Relaxed crystal structures

Na2Ba2B10O17(OH)2 (C2), relaxed in r2SCAN:
{"group": "C2", "cell": {"a": 11.451, "b": 6.678, "c": 9.338, "beta": 93.68}, "sites": [["Na", "2a", 0, 0, 0], ["Na", "2a", 0, 0.4849, 0], ["Ba", "4c", 0.1685, 0.1926, 0.3935], ["H", "4c", 0.2119, 0.8587, 0.828], ["B", "4c", 0.0325, 0.5221, 0.6735], ["B", "4c", 0.052, 0.8881, 0.6365], ["B", "4c", 0.1174, 0.7542, 0.23], ["B", "4c", 0.1636, 0.2113, 0.7245], ["B", "4c", 0.2484, 0.2535, 0.9721], ["O", "2b", 0, 0.9609, 0.5], ["O", "4c", 0.0296, 0.9051, 0.2491], ["O", "4c", 0.0659, 0.3263, 0.6518], ["O", "4c", 0.0691, 0.5502, 0.2591], ["O", "4c", 0.0942, 0.6769, 0.6233], ["O", "4c", 0.1404, 0.7533, 0.0718], ["O", "4c", 0.1501, 0.2265, 0.8834], ["O", "4c", 0.1588, 0.0038, 0.6759], ["O", "4c", 0.2257, 0.799, 0.3131], ["O", "4c", 0.2285, 0.2815, 0.1146]]}

BaBPO5 (P3121), relaxed in r2SCAN:
{"group": "P3_121", "cell": {"a": 7.136, "c": 6.996}, "sites": [["Ba", "3a", 0.3939, 0, "1/3"], ["B", "3a", 0.9068, 0, "1/3"], ["P", "3b", 0.389, 0, "5/6"], ["O", "3b", 0.9596, 0, "5/6"], ["O", "6c", 0.1391, 0.3216, 0.0368], ["O", "6c", 0.1432, 0.5702, 0.2994]]}

BaB6O10 (P21), relaxed in r2SCAN:
{"group": "P2_1", "cell": {"a": 4.527, "b": 4.245, "c": 15.107, "beta": 98.88}, "sites": [["Ba", "2a", 0.8721, 0.03, 0.1842], ["B", "2a", 0.3736, 0.4985, 0.0934], ["B", "2a", 0.1788, 0.0247, 0.0016], ["B", "2a", 0.4612, 0.4982, 0.2754], ["B", "2a", 0.3674, 0.0214, 0.3654], ["B", "2a", 0.0163, 0.5206, 0.3693], ["B", "2a", 0.893, 0.0178, 0.4547], ["O", "2a", 0.673, 0.565, 0.0745], ["O", "2a", 0.3073, 0.1678, 0.0829], ["O", "2a", 0.1358, 0.6722, 0.0239], ["O", "2a", 0.3465, 0.6027, 0.1839], ["O", "2a", 0.7771, 0.5763, 0.2985], ["O", "2a", 0.407, 0.167, 0.2834], ["O", "2a", 0.2888, 0.6712, 0.3421], ["O", "2a", 0.0678, 0.1696, 0.3878], ["O", "2a", 0.5899, 0.0635, 0.4381], ["O", "2a", 0.9779, 0.6679, 0.4566]]}

BaB2S2O10 (P3221), relaxed in r2SCAN:
{"group": "P3_221", "cell": {"a": 7.134, "c": 13.632}, "sites": [["Ba", "3a", 0.4425, 0, "2/3"], ["B", "3a", 0.9754, 0, "2/3"], ["B", "3b", 0.8554, 0, "1/6"], ["S", "6c", 0.3846, 0.0227, 0.4026], ["O", "6c", 1.0028, 0.086, 0.4189], ["O", "6c", 0.0707, 0.2623, -0.0014], ["O", "6c", 0.1918, 0.3676, 0.5353], ["O", "6c", 0.1525, 0.512, 0.1321], ["O", "6c", 0.1297, 0.5818, 0.6524]]}
